Relaxed structures from a DFT study of Ru(acac) adsorbed on Ru(10-15)

They can include metastable forms and reference structures, such as a clean host or a free molecule. Learned potentials proposed many of the starting structures, and made any amorphous part.

A slab (C5H7O2Ru81), relaxed in rev-vdW-DF2 with the first 40 atoms held:
95
Lattice="12.5651 0 0 -1.1695 10.7792 0 0 0 25" pbc="T T F"
Ru 6.883 0.747 6
Ru 6.591 3.442 6
Ru 6.299 6.136 6
Ru 6.006 8.831 6
Ru 0.308 0.034 6.134
Ru 0.016 2.728 6.134
Ru -0.276 5.423 6.134
Ru -0.569 8.118 6.134
Ru 4.544 1.856 6.803
Ru 4.252 4.551 6.803
Ru 3.96 7.246 6.803
Ru 3.667 9.941 6.803
Ru 10.535 1.143 6.937
Ru 10.242 3.838 6.937
Ru 9.95 6.533 6.937
Ru 9.657 9.227 6.937
Ru 2.498 0.271 7.607
Ru 2.205 2.966 7.607
Ru 1.913 5.661 7.607
Ru 1.621 8.355 7.607
Ru 8.196 2.252 7.741
Ru 7.903 4.947 7.741
Ru 7.611 7.642 7.741
Ru 7.318 10.337 7.741
Ru 0.159 1.381 8.411
Ru -0.134 4.075 8.411
Ru -0.426 6.77 8.411
Ru -0.718 9.465 8.411
Ru 6.149 0.667 8.544
Ru 5.857 3.362 8.544
Ru 5.564 6.057 8.544
Ru 5.272 8.752 8.544
Ru 10.385 2.49 9.214
Ru 10.092 5.185 9.214
Ru 9.8 7.88 9.214
Ru 9.508 10.574 9.214
Ru 3.81 1.777 9.348
Ru 3.518 4.471 9.348
Ru 3.225 7.166 9.348
Ru 2.933 9.861 9.348
Ru 8.353 0.901 10.005
Ru 8.05 3.596 10.01
Ru 7.752 6.295 10.026
Ru 7.463 8.991 10.011
Ru 1.771 0.196 10.114
Ru 1.478 2.882 10.114
Ru 1.181 5.58 10.127
Ru 0.892 8.277 10.126
Ru 5.995 2.016 10.787
Ru 5.71 4.71 10.802
Ru 5.423 7.404 10.774
Ru 5.123 10.094 10.79
Ru 11.965 1.298 10.948
Ru 11.684 3.994 10.931
Ru 11.397 6.693 10.93
Ru 11.1 9.386 10.931
Ru 3.34 5.82 11.627
Ru 3.923 0.42 11.653
Ru 9.624 2.412 11.739
Ru 3.631 3.135 11.657
Ru 3.053 8.502 11.652
Ru 8.752 10.478 11.736
Ru 9.345 5.042 11.755
Ru 9.049 7.862 11.76
Ru 1.568 1.535 12.333
Ru 1.309 4.202 12.328
Ru 0.982 6.925 12.335
Ru 0.725 9.65 12.329
Ru 7.553 0.82 12.463
Ru 7.273 3.454 12.456
Ru 6.645 8.921 12.474
Ru 6.943 6.219 12.568
Ru 11.9 2.678 13.09
Ru 11.52 5.371 13.106
Ru 11.246 8.016 13.108
Ru 11.034 10.717 13.092
Ru 5.311 1.898 13.215
Ru 4.441 10.051 13.222
Ru 4.983 4.56 13.331
Ru 4.654 7.338 13.27
Ru 9.35 6.454 13.806
O 7.488 6.079 14.748
H 8.83 3.835 15.102
C 4.535 5.668 15.245
H 2.384 5.792 15.223
O 4.738 7.002 15.203
C 7.022 4.979 15.295
C 5.636 4.74 15.465
H 3.001 4.175 15.661
C 8.032 4.018 15.842
C 3.175 5.255 15.765
H 5.395 3.82 16.001
H 7.581 3.062 16.135
H 8.504 4.48 16.728
H 3.106 5.526 16.835

A slab (C5H7O2Ru81), relaxed in rev-vdW-DF2 with the first 40 atoms held:
95
Lattice="12.5651 0 0 -1.1695 10.7792 0 0 0 25" pbc="T T F"
Ru 6.883 0.747 6
Ru 6.591 3.442 6
Ru 6.299 6.136 6
Ru 6.006 8.831 6
Ru 0.308 0.034 6.134
Ru 0.016 2.728 6.134
Ru -0.276 5.423 6.134
Ru -0.569 8.118 6.134
Ru 4.544 1.856 6.803
Ru 4.252 4.551 6.803
Ru 3.96 7.246 6.803
Ru 3.667 9.941 6.803
Ru 10.535 1.143 6.937
Ru 10.242 3.838 6.937
Ru 9.95 6.533 6.937
Ru 9.657 9.227 6.937
Ru 2.498 0.271 7.607
Ru 2.205 2.966 7.607
Ru 1.913 5.661 7.607
Ru 1.621 8.355 7.607
Ru 8.196 2.252 7.741
Ru 7.903 4.947 7.741
Ru 7.611 7.642 7.741
Ru 7.318 10.337 7.741
Ru 0.159 1.381 8.411
Ru -0.134 4.075 8.411
Ru -0.426 6.77 8.411
Ru -0.718 9.465 8.411
Ru 6.149 0.667 8.544
Ru 5.857 3.362 8.544
Ru 5.564 6.057 8.544
Ru 5.272 8.752 8.544
Ru 10.385 2.49 9.214
Ru 10.092 5.185 9.214
Ru 9.8 7.88 9.214
Ru 9.508 10.574 9.214
Ru 3.81 1.777 9.348
Ru 3.518 4.471 9.348
Ru 3.225 7.166 9.348
Ru 2.933 9.861 9.348
Ru 8.339 0.905 10.011
Ru 8.045 3.6 10.027
Ru 7.758 6.3 10.009
Ru 7.474 8.994 10.006
Ru 1.773 0.188 10.114
Ru 1.475 2.889 10.126
Ru 1.18 5.583 10.126
Ru 0.893 8.278 10.115
Ru 6.008 2.017 10.774
Ru 5.709 4.709 10.803
Ru 5.411 7.404 10.786
Ru 5.122 10.106 10.791
Ru 11.976 1.297 10.932
Ru 11.691 3.991 10.931
Ru 11.392 6.689 10.93
Ru 11.088 9.385 10.948
Ru 3.929 0.431 11.65
Ru 3.635 3.122 11.626
Ru 3.337 5.799 11.661
Ru 9.041 7.792 11.74
Ru 3.046 8.511 11.652
Ru 8.748 10.505 11.735
Ru 9.647 2.347 11.759
Ru 9.332 5.166 11.755
Ru 1.604 1.509 12.326
Ru 1.279 4.227 12.333
Ru 1.01 6.954 12.334
Ru 0.693 9.616 12.332
Ru 7.522 0.799 12.476
Ru 6.97 6.273 12.455
Ru 6.676 8.909 12.463
Ru 7.238 3.501 12.568
Ru 11.825 2.663 13.108
Ru 11.525 5.308 13.106
Ru 11.32 8.023 13.089
Ru 11.032 10.764 13.092
Ru 4.716 7.369 13.214
Ru 4.447 9.998 13.224
Ru 5.241 1.917 13.271
Ru 4.967 4.704 13.332
Ru 9.641 3.782 13.806
O 7.742 3.753 14.747
H 8.59 6.227 15.111
O 5.238 2.276 15.201
H 2.688 2.974 15.236
C 4.767 3.541 15.245
C 7.057 4.731 15.297
C 5.652 4.676 15.467
H 2.961 4.688 15.665
C 3.353 3.666 15.772
C 7.847 5.878 15.849
H 5.22 5.525 16.001
H 7.21 6.717 16.151
H 8.406 5.516 16.73
H 3.347 3.393 16.843

A slab (C5H7O2Ru81), relaxed in rev-vdW-DF2 with the first 40 atoms held:
95
Lattice="12.5651 0 0 -1.1695 10.7792 0 0 0 25" pbc="T T F"
Ru 6.883 0.747 6
Ru 6.591 3.442 6
Ru 6.299 6.136 6
Ru 6.006 8.831 6
Ru 0.308 0.034 6.134
Ru 0.016 2.728 6.134
Ru -0.276 5.423 6.134
Ru -0.569 8.118 6.134
Ru 4.544 1.856 6.803
Ru 4.252 4.551 6.803
Ru 3.96 7.246 6.803
Ru 3.667 9.941 6.803
Ru 10.535 1.143 6.937
Ru 10.242 3.838 6.937
Ru 9.95 6.533 6.937
Ru 9.657 9.227 6.937
Ru 2.498 0.271 7.607
Ru 2.205 2.966 7.607
Ru 1.913 5.661 7.607
Ru 1.621 8.355 7.607
Ru 8.196 2.252 7.741
Ru 7.903 4.947 7.741
Ru 7.611 7.642 7.741
Ru 7.318 10.337 7.741
Ru 0.159 1.381 8.411
Ru -0.134 4.075 8.411
Ru -0.426 6.77 8.411
Ru -0.718 9.465 8.411
Ru 6.149 0.667 8.544
Ru 5.857 3.362 8.544
Ru 5.564 6.057 8.544
Ru 5.272 8.752 8.544
Ru 10.385 2.49 9.214
Ru 10.092 5.185 9.214
Ru 9.8 7.88 9.214
Ru 9.508 10.574 9.214
Ru 3.81 1.777 9.348
Ru 3.518 4.471 9.348
Ru 3.225 7.166 9.348
Ru 2.933 9.861 9.348
Ru 8.34 0.898 10.009
Ru 8.041 3.596 10.002
Ru 7.761 6.3 10.008
Ru 7.472 8.989 10.008
Ru 1.772 0.193 10.116
Ru 1.472 2.887 10.125
Ru 1.177 5.579 10.123
Ru 0.895 8.278 10.117
Ru 6.006 2.02 10.796
Ru 5.711 4.704 10.793
Ru 5.413 7.411 10.799
Ru 5.122 10.093 10.8
Ru 11.973 1.306 10.948
Ru 11.69 3.999 10.939
Ru 11.09 9.385 10.948
Ru 11.394 6.681 10.952
Ru 3.934 0.426 11.645
Ru 3.632 3.123 11.648
Ru 3.051 8.514 11.646
Ru 9.642 2.33 11.724
Ru 9.334 5.171 11.72
Ru 3.341 5.815 11.651
Ru 9.04 7.794 11.732
Ru 8.745 10.493 11.738
Ru 1.605 1.514 12.318
Ru 1.316 4.231 12.314
Ru 1.025 6.959 12.321
Ru 0.694 9.619 12.322
Ru 7.541 0.805 12.482
Ru 6.954 6.225 12.478
Ru 6.675 8.904 12.474
Ru 7.257 3.514 12.553
Ru 11.809 2.662 13.127
Ru 11.321 8.066 13.095
Ru 11.031 10.731 13.089
Ru 5.32 1.945 13.238
Ru 5.027 4.635 13.236
Ru 11.588 5.36 13.172
Ru 4.728 7.333 13.235
Ru 4.437 10.02 13.238
Ru 9.449 3.808 13.761
O -0.062 2.822 15.111
H 9.238 6.8 15.245
C -0.292 5.202 15.279
C 10.822 5.329 15.301
H 10.884 7.513 15.41
C 0.375 3.94 15.52
H 2.456 4.333 15.593
O 10.033 4.264 15.569
H 0.267 6.085 15.6
C 10.229 6.663 15.699
C 1.672 3.947 16.273
H 1.947 2.927 16.565
H 10.119 6.703 16.798
H 1.639 4.612 17.146

A slab (C5H7O2Ru81), relaxed in rev-vdW-DF2 with the first 40 atoms held:
95
Lattice="12.5651 0 0 -1.1695 10.7792 0 0 0 25" pbc="T T F"
Ru 6.883 0.747 6
Ru 6.591 3.442 6
Ru 6.299 6.136 6
Ru 6.006 8.831 6
Ru 0.308 0.034 6.134
Ru 0.016 2.728 6.134
Ru -0.276 5.423 6.134
Ru -0.569 8.118 6.134
Ru 4.544 1.856 6.803
Ru 4.252 4.551 6.803
Ru 3.96 7.246 6.803
Ru 3.667 9.941 6.803
Ru 10.535 1.143 6.937
Ru 10.242 3.838 6.937
Ru 9.95 6.533 6.937
Ru 9.657 9.227 6.937
Ru 2.498 0.271 7.607
Ru 2.205 2.966 7.607
Ru 1.913 5.661 7.607
Ru 1.621 8.355 7.607
Ru 8.196 2.252 7.741
Ru 7.903 4.947 7.741
Ru 7.611 7.642 7.741
Ru 7.318 10.337 7.741
Ru 0.159 1.381 8.411
Ru -0.134 4.075 8.411
Ru -0.426 6.77 8.411
Ru -0.718 9.465 8.411
Ru 6.149 0.667 8.544
Ru 5.857 3.362 8.544
Ru 5.564 6.057 8.544
Ru 5.272 8.752 8.544
Ru 10.385 2.49 9.214
Ru 10.092 5.185 9.214
Ru 9.8 7.88 9.214
Ru 9.508 10.574 9.214
Ru 3.81 1.777 9.348
Ru 3.518 4.471 9.348
Ru 3.225 7.166 9.348
Ru 2.933 9.861 9.348
Ru 8.346 0.908 10.018
Ru 8.04 3.603 10.009
Ru 7.743 6.304 10.001
Ru 7.474 8.991 10.01
Ru 1.773 0.191 10.114
Ru 1.466 2.887 10.127
Ru 1.181 5.578 10.132
Ru 0.891 8.276 10.115
Ru 6.009 2.021 10.796
Ru 5.713 4.705 10.796
Ru 5.41 7.413 10.801
Ru 5.123 10.095 10.803
Ru 11.977 1.289 10.923
Ru 11.695 3.997 10.928
Ru 11.392 6.683 10.948
Ru 11.085 9.376 10.954
Ru 3.929 0.419 11.646
Ru 3.045 8.505 11.644
Ru 9.635 2.353 11.747
Ru 3.625 3.123 11.651
Ru 9.326 5.171 11.71
Ru 3.341 5.81 11.655
Ru 9.043 7.787 11.74
Ru 8.748 10.504 11.729
Ru 1.608 1.516 12.323
Ru 1.293 4.226 12.331
Ru 1.023 6.952 12.324
Ru 0.697 9.619 12.326
Ru 7.538 0.8 12.485
Ru 6.955 6.221 12.48
Ru 6.675 8.905 12.474
Ru 7.256 3.508 12.56
Ru 11.445 5.316 13.139
Ru 11.332 8.036 13.096
Ru 11.033 10.729 13.087
Ru 5.314 1.944 13.232
Ru 11.854 2.611 13.159
Ru 5.029 4.631 13.236
Ru 4.726 7.331 13.237
Ru 4.435 10.018 13.237
Ru 9.534 3.789 13.811
O 11.122 4.443 15.109
C 12.054 3.436 15.191
C 11.646 2.051 15.345
O 9.266 2.279 15.253
H 1.177 4.777 15.25
C 10.295 1.589 15.542
H 8.146 10.471 15.525
H 1.568 3.077 15.647
H -0.134 1.387 15.719
C 0.815 3.869 15.758
C 10.046 0.236 16.145
H 9.794 10.421 16.24
H 0.695 4.103 16.831
H 9.597 0.367 17.142

A slab (C5H7O2Ru81), relaxed in rev-vdW-DF2 with the first 40 atoms held:
95
Lattice="12.5651 0 0 -1.1695 10.7792 0 0 0 25" pbc="T T F"
Ru 6.883 0.747 6
Ru 6.591 3.442 6
Ru 6.299 6.136 6
Ru 6.006 8.831 6
Ru 0.308 0.034 6.134
Ru 0.016 2.728 6.134
Ru -0.276 5.423 6.134
Ru -0.569 8.118 6.134
Ru 4.544 1.856 6.803
Ru 4.252 4.551 6.803
Ru 3.96 7.246 6.803
Ru 3.667 9.941 6.803
Ru 10.535 1.143 6.937
Ru 10.242 3.838 6.937
Ru 9.95 6.533 6.937
Ru 9.657 9.227 6.937
Ru 2.498 0.271 7.607
Ru 2.205 2.966 7.607
Ru 1.913 5.661 7.607
Ru 1.621 8.355 7.607
Ru 8.196 2.252 7.741
Ru 7.903 4.947 7.741
Ru 7.611 7.642 7.741
Ru 7.318 10.337 7.741
Ru 0.159 1.381 8.411
Ru -0.134 4.075 8.411
Ru -0.426 6.77 8.411
Ru -0.718 9.465 8.411
Ru 6.149 0.667 8.544
Ru 5.857 3.362 8.544
Ru 5.564 6.057 8.544
Ru 5.272 8.752 8.544
Ru 10.385 2.49 9.214
Ru 10.092 5.185 9.214
Ru 9.8 7.88 9.214
Ru 9.508 10.574 9.214
Ru 3.81 1.777 9.348
Ru 3.518 4.471 9.348
Ru 3.225 7.166 9.348
Ru 2.933 9.861 9.348
Ru 8.343 0.904 10.014
Ru 8.059 3.598 10.003
Ru 7.753 6.299 10.002
Ru 7.46 8.988 10.002
Ru 1.763 0.192 10.126
Ru 1.477 2.889 10.112
Ru 1.184 5.58 10.113
Ru 0.883 8.275 10.122
Ru 5.998 2.015 10.786
Ru 5.702 4.701 10.79
Ru 5.431 7.417 10.796
Ru 5.14 10.084 10.786
Ru 11.973 1.299 10.931
Ru 11.672 3.994 10.944
Ru 11.388 6.694 10.938
Ru 11.106 9.381 10.932
Ru 3.902 0.425 11.63
Ru 3.338 5.799 11.649
Ru 3.032 8.501 11.637
Ru 9.633 2.404 11.726
Ru 3.631 3.111 11.658
Ru 9.332 5.112 11.736
Ru 9.058 7.756 11.783
Ru 8.755 10.554 11.753
Ru 1.591 1.561 12.33
Ru 1.278 4.229 12.326
Ru 1.013 6.898 12.335
Ru 0.699 9.617 12.335
Ru 7.276 3.556 12.444
Ru 7.527 0.842 12.5
Ru 6.97 6.178 12.455
Ru 6.664 8.888 12.628
Ru 11.9 2.644 13.088
Ru 11.604 5.362 13.089
Ru 11.247 8.057 13.11
Ru 10.961 10.709 13.098
Ru 5.331 1.943 13.232
Ru 5.019 4.615 13.21
Ru 4.676 7.263 13.232
Ru 4.341 9.97 13.246
Ru 9.027 9.242 13.824
O 7.052 1.309 14.563
C 6.534 8.952 14.848
C 6.26 0.398 15.159
H 7.195 6.893 15.212
H 5.404 7.049 15.193
O 7.771 9.478 15.242
C 5.319 9.773 15.182
C 6.367 7.566 15.471
H 4.827 1.924 15.752
H 4.635 9.265 15.876
C 5.274 0.992 16.143
H 4.468 0.289 16.389
H 6.309 7.663 16.573
H 5.814 1.257 17.068
